Relaxed structures: P6/mmm YGa2(11-20) on Fm-3m MgO(100)

3 cells of YGa2(11-20) on 10 of MgO(100), with [1-10-1] along [010]; the film is strained by +0.9% and −2.5% in the plane and +0.6% along its normal. The learned potential PET-MAD placed the film on the substrate, for up to three pairs of terminations. DFT then relaxed up to 6 Å on each side of the interface, with the rest of the substrate held and the rest of the film rigid, and the same atoms of each slab alone.

The interface (36 Ga, 90 Mg, 90 O and 18 Y atoms), relaxed in r2SCAN+rVV10:
234
Lattice="-5.9181 5.9181 0 -8.8772 -5.9181 0 0 0 44.8" pbc="T T F"
O -7.4 -4.439 7.119
Mg -8.88 -2.959 7.135
Mg -5.921 -2.959 7.135
O -10.359 -1.48 7.119
O -7.4 -1.48 7.119
O -4.441 -1.48 7.119
Mg -11.839 0 7.135
Mg -8.88 0 7.135
Mg -5.921 0 7.135
Mg -2.962 0 7.135
Mg -0.003 0 7.135
O -10.359 1.479 7.119
O -7.4 1.479 7.119
O -4.441 1.479 7.119
O -1.482 1.479 7.119
Mg -8.88 2.959 7.135
Mg -5.921 2.959 7.135
Mg -2.962 2.959 7.135
O -7.4 4.438 7.119
O -4.441 4.438 7.119
Mg -7.4 -4.439 9.224
O -8.88 -2.96 9.242
O -5.921 -2.96 9.242
Mg -10.359 -1.48 9.224
Mg -7.4 -1.48 9.224
Mg -4.441 -1.48 9.224
O -11.839 -0.001 9.242
O -8.88 -0.001 9.242
O -5.921 0 9.242
O -2.962 0 9.242
O -0.003 0 9.242
Mg -10.359 1.479 9.224
Mg -7.4 1.479 9.224
Mg -4.441 1.479 9.224
Mg -1.482 1.479 9.224
O -8.88 2.958 9.242
O -5.921 2.958 9.242
O -2.962 2.958 9.242
Mg -7.4 4.439 9.224
Mg -4.441 4.439 9.224
O -7.399 -4.439 11.336
Mg -8.879 -2.959 11.318
Mg -5.92 -2.959 11.318
O -10.358 -1.48 11.336
O -7.4 -1.48 11.336
O -4.44 -1.48 11.336
Mg -11.838 0 11.318
Mg -8.879 0 11.318
Mg -5.92 0 11.318
Mg -2.961 0 11.318
Mg -0.002 0 11.318
O -10.359 1.479 11.336
O -7.4 1.479 11.336
O -4.44 1.479 11.336
O -1.481 1.479 11.336
Mg -8.879 2.959 11.318
Mg -5.92 2.959 11.318
Mg -2.961 2.959 11.318
O -7.4 4.438 11.336
O -4.44 4.438 11.336
Mg -7.398 -4.439 13.418
O -8.877 -2.959 13.418
O -5.918 -2.959 13.418
Mg -10.357 -1.479 13.418
Mg -7.398 -1.479 13.418
Mg -4.439 -1.48 13.418
O -11.836 0 13.418
O -8.877 0 13.418
O -5.918 0 13.418
O -2.959 0 13.418
O 0 0 13.418
Mg -10.357 1.479 13.418
Mg -7.398 1.48 13.418
Mg -4.439 1.48 13.418
Mg -1.479 1.48 13.418
O -8.877 2.959 13.418
O -5.918 2.959 13.418
O -2.959 2.959 13.418
Mg -7.398 4.439 13.418
Mg -4.439 4.439 13.418
O -7.398 -4.439 15.511
Mg -8.877 -2.959 15.511
Mg -5.918 -2.959 15.511
O -10.357 -1.479 15.511
O -7.398 -1.479 15.511
O -4.439 -1.48 15.511
Mg -11.836 0 15.511
Mg -8.877 0 15.511
Mg -5.918 0 15.511
Mg -2.959 0 15.511
Mg 0 0 15.511
O -10.357 1.479 15.511
O -7.398 1.48 15.511
O -4.439 1.48 15.511
O -1.479 1.48 15.511
Mg -8.877 2.959 15.511
Mg -5.918 2.959 15.511
Mg -2.959 2.959 15.511
O -7.398 4.439 15.511
O -4.439 4.439 15.511
Mg -7.398 -4.439 17.603
O -8.877 -2.959 17.603
O -5.918 -2.959 17.603
Mg -10.357 -1.479 17.603
Mg -7.398 -1.479 17.603
Mg -4.439 -1.48 17.603
O -11.836 0 17.603
O -8.877 0 17.603
O -5.918 0 17.603
O -2.959 0 17.603
O 0 0 17.603
Mg -10.357 1.479 17.603
Mg -7.398 1.48 17.603
Mg -4.439 1.48 17.603
Mg -1.48 1.48 17.603
O -8.877 2.959 17.603
O -5.918 2.959 17.603
O -2.959 2.959 17.603
Mg -7.398 4.439 17.603
Mg -4.439 4.439 17.603
O -10.351 -4.428 19.691
O -7.386 -4.437 19.717
Mg -8.873 -2.96 19.708
Mg -5.921 -2.96 19.708
O -13.302 -1.47 19.706
O -10.355 -1.47 19.703
O -7.408 -1.482 19.716
O -4.444 -1.491 19.692
Mg -14.789 0.003 19.705
Mg -11.837 0.001 19.703
Mg -8.876 -0.001 19.703
Mg -5.924 -0.004 19.704
Mg -2.959 -0.001 19.686
O -10.358 1.469 19.704
O -7.411 1.469 19.706
O -4.441 1.485 19.689
Mg -8.875 2.956 19.701
Mg -5.919 2.96 19.702
Mg -2.961 2.962 19.701
O -7.396 4.433 19.69
O -2.959 -0.001 21.723
O -8.865 -5.907 21.777
Mg -10.346 -4.43 21.785
Mg -7.384 -4.445 21.838
O -5.895 -2.988 21.829
O -11.821 -2.935 21.808
O -8.898 -2.932 21.826
Mg -13.316 -1.472 21.826
Mg -10.361 -1.477 21.776
Mg -7.407 -1.476 21.836
Mg -4.448 -1.49 21.786
O -5.93 -0.013 21.775
Mg -10.352 1.475 21.779
Mg -7.398 1.472 21.825
Mg -4.461 1.482 21.774
O -8.892 2.935 21.812
O -5.92 2.96 21.777
Mg -7.376 4.437 21.778
O -11.78 -0.001 21.897
O -8.931 -0.002 21.896
Mg -2.961 0.005 23.725
O -4.403 -1.465 23.845
O -4.443 1.436 23.843
O -1.514 1.467 23.84
O -7.385 -4.432 23.882
O -7.405 -1.488 23.879
Mg -5.899 0.003 23.923
Mg -0.018 -0.002 23.933
O -7.377 1.491 23.866
Mg -3.037 2.888 23.921
Mg -8.801 3.027 23.924
Mg -5.918 2.959 23.932
O -4.459 4.425 23.867
O -7.398 4.485 23.859
Mg -8.85 -3.025 23.952
Mg -5.942 -2.897 23.967
Mg -11.929 -0.011 24.093
Mg -8.782 0.003 24.087
O -10.389 -1.579 24.417
O -10.316 1.561 24.417
Y -10.571 -1.904 26.687
Y -10.119 1.833 26.69
Ga -9.021 -4.626 26.938
Ga -5.737 -1.381 26.943
Ga -7.908 -0.137 26.925
Ga -12.761 0.081 26.935
Ga -7.205 2.828 26.871
Ga -4.585 2.961 26.858
Y -2.913 -0.089 27.147
Ga -10.141 -4.29 29.1
Y -7.377 -3.014 29.115
Ga -4.609 -1.751 29.099
Ga -9.169 -0.445 29.079
Ga -11.492 0.34 29.083
Ga -3.624 2.218 29.061
Ga -8.162 3.575 29.076
Y -6.3 0.912 29.233
Y -5.481 4.887 29.227
Ga -9.011 -4.61 31.236
Y -10.819 -2.021 31.224
Ga -5.734 -1.425 31.236
Ga -8.036 -0.696 31.219
Y -2.933 -0.058 31.22
Ga -12.628 0.576 31.221
Y -9.843 1.906 31.232
Ga -4.718 2.597 31.226
Ga -7.061 3.202 31.231
Ga -10.159 -4.34 33.333
Ga -4.585 -1.692 33.333
Ga -9.173 -0.395 33.333
Ga -11.489 0.281 33.333
Ga -3.598 2.254 33.333
Ga -8.186 3.55 33.333
Y -7.371 -3.019 33.351
Y -6.384 0.927 33.351
Y -5.398 4.872 33.351
Ga -9.053 -4.654 35.475
Y -10.825 -2.035 35.46
Ga -5.692 -1.391 35.476
Ga -8.067 -0.708 35.475
Y -2.934 -0.062 35.46
Ga -12.597 0.581 35.476
Y -9.838 1.911 35.46
Ga -4.706 2.554 35.476
Ga -7.081 3.237 35.475
Y -7.368 -3.024 37.457
Y -6.382 0.922 37.457
Y -5.395 4.867 37.457
Ga -10.108 -4.371 37.75
Ga -4.631 -1.668 37.749
Ga -9.122 -0.426 37.75
Ga -11.536 0.305 37.749
Ga -3.645 2.277 37.749
Ga -8.136 3.52 37.75

The strained slab of P6/mmm YGa2(11-20) alone (36 Ga and 18 Y atoms), relaxed in r2SCAN+rVV10:
54
Lattice="-5.9181 5.9181 0 -8.8772 -5.9181 0 0 0 24" pbc="T T F"
Ga -12.649 0.254 6.549
Ga -9.036 -4.69 6.56
Ga -5.692 -1.331 6.559
Ga -8.003 -0.364 6.55
Ga -4.639 2.699 6.554
Ga -7.142 3.042 6.555
Y -10.719 -2.066 6.784
Y -2.919 -0.068 6.782
Y -9.944 1.943 6.781
Ga -10.112 -4.351 8.81
Ga -4.62 -1.697 8.809
Ga -9.152 -0.432 8.814
Ga -11.502 0.303 8.814
Ga -3.599 2.241 8.807
Ga -8.172 3.551 8.806
Y -7.365 -3.022 8.863
Y -6.354 0.936 8.909
Y -5.419 4.852 8.898
Ga -8.027 -0.695 10.949
Ga -12.625 0.569 10.948
Ga -4.725 2.564 10.946
Ga -7.049 3.229 10.947
Ga -9.007 -4.642 10.957
Y -10.81 -2.036 10.957
Ga -5.726 -1.402 10.956
Y -2.928 -0.062 10.955
Y -9.841 1.913 10.957
Ga -10.154 -4.341 13.057
Y -7.365 -3.02 13.075
Ga -4.579 -1.693 13.057
Ga -9.167 -0.396 13.057
Ga -11.484 0.28 13.057
Y -6.379 0.925 13.075
Ga -3.593 2.253 13.057
Ga -8.181 3.549 13.057
Y -5.393 4.871 13.075
Ga -9.048 -4.655 15.199
Y -10.819 -2.036 15.184
Ga -5.687 -1.392 15.2
Ga -8.062 -0.709 15.199
Y -2.929 -0.063 15.184
Ga -12.592 0.58 15.2
Y -9.833 1.91 15.184
Ga -4.701 2.553 15.2
Ga -7.075 3.236 15.199
Y -7.363 -3.025 17.181
Y -6.376 0.921 17.181
Y -5.39 4.866 17.181
Ga -10.103 -4.372 17.474
Ga -4.626 -1.669 17.473
Ga -9.117 -0.427 17.474
Ga -11.53 0.303 17.473
Ga -3.64 2.276 17.473
Ga -8.13 3.519 17.474
